Relaxed crystal structures

CaTa2O6 (Pm-3), relaxed in r2SCAN+rVV10:
{"group": "Pm-3", "cell": {"a": 7.761}, "sites": [["Ca", "1a", 0, 0, 0], ["Ca", "3c", 0, 0.5, 0.5], ["Ta", "8i", 0.2507, 0.2507, 0.2507], ["O", "12j", 0, 0.2209, 0.276], ["O", "12k", 0.5, 0.2902, 0.2167]]}

SrNb2O6 (Pm-3), relaxed in r2SCAN+rVV10:
{"group": "Pm-3", "cell": {"a": 7.891}, "sites": [["Sr", "1a", 0, 0, 0], ["Sr", "3c", 0, 0.5, 0.5], ["Nb", "8i", 0.2501, 0.2501, 0.2501], ["O", "12j", 0, 0.2407, 0.2591], ["O", "12k", 0.5, 0.2617, 0.2389]]}

MgTa2O6 (Pm-3), relaxed in r2SCAN+rVV10:
{"group": "Pm-3", "cell": {"a": 7.561}, "sites": [["Mg", "1a", 0, 0, 0], ["Mg", "3c", 0, 0.5, 0.5], ["Ta", "8i", 0.2513, 0.2513, 0.2513], ["O", "12j", 0, 0.2013, 0.2873], ["O", "12k", 0.5, 0.3183, 0.1957]]}

SrTa2O6 (Pm-3), relaxed in r2SCAN+rVV10:
{"group": "Pm-3", "cell": {"a": 7.886}, "sites": [["Sr", "1a", 0, 0, 0], ["Sr", "3c", 0, 0.5, 0.5], ["Ta", "8i", 0.25, 0.25, 0.25], ["O", "12j", 0, 0.2428, 0.257], ["O", "12k", 0.5, 0.2588, 0.2415]]}

CaNb2O6 (Pm-3), relaxed in r2SCAN+rVV10:
{"group": "Pm-3", "cell": {"a": 7.765}, "sites": [["Ca", "1a", 0, 0, 0], ["Ca", "3c", 0, 0.5, 0.5], ["Nb", "8i", 0.2508, 0.2508, 0.2508], ["O", "12j", 0, 0.2203, 0.2763], ["O", "12k", 0.5, 0.2913, 0.2159]]}

CaNb2O6 (Fm-3m), relaxed in r2SCAN+rVV10:
{"group": "Fm-3m", "cell": {"a": 7.857}, "sites": [["Ca", "4a", 0, 0, 0], ["Nb", "8c", 0.25, 0.25, 0.25], ["O", "24d", 0, 0.25, 0.25]]}

SrNb2O6 (Fm-3m), relaxed in r2SCAN+rVV10:
{"group": "Fm-3m", "cell": {"a": 7.899}, "sites": [["Sr", "4a", 0, 0, 0], ["Nb", "8c", 0.25, 0.25, 0.25], ["O", "24d", 0, 0.25, 0.25]]}
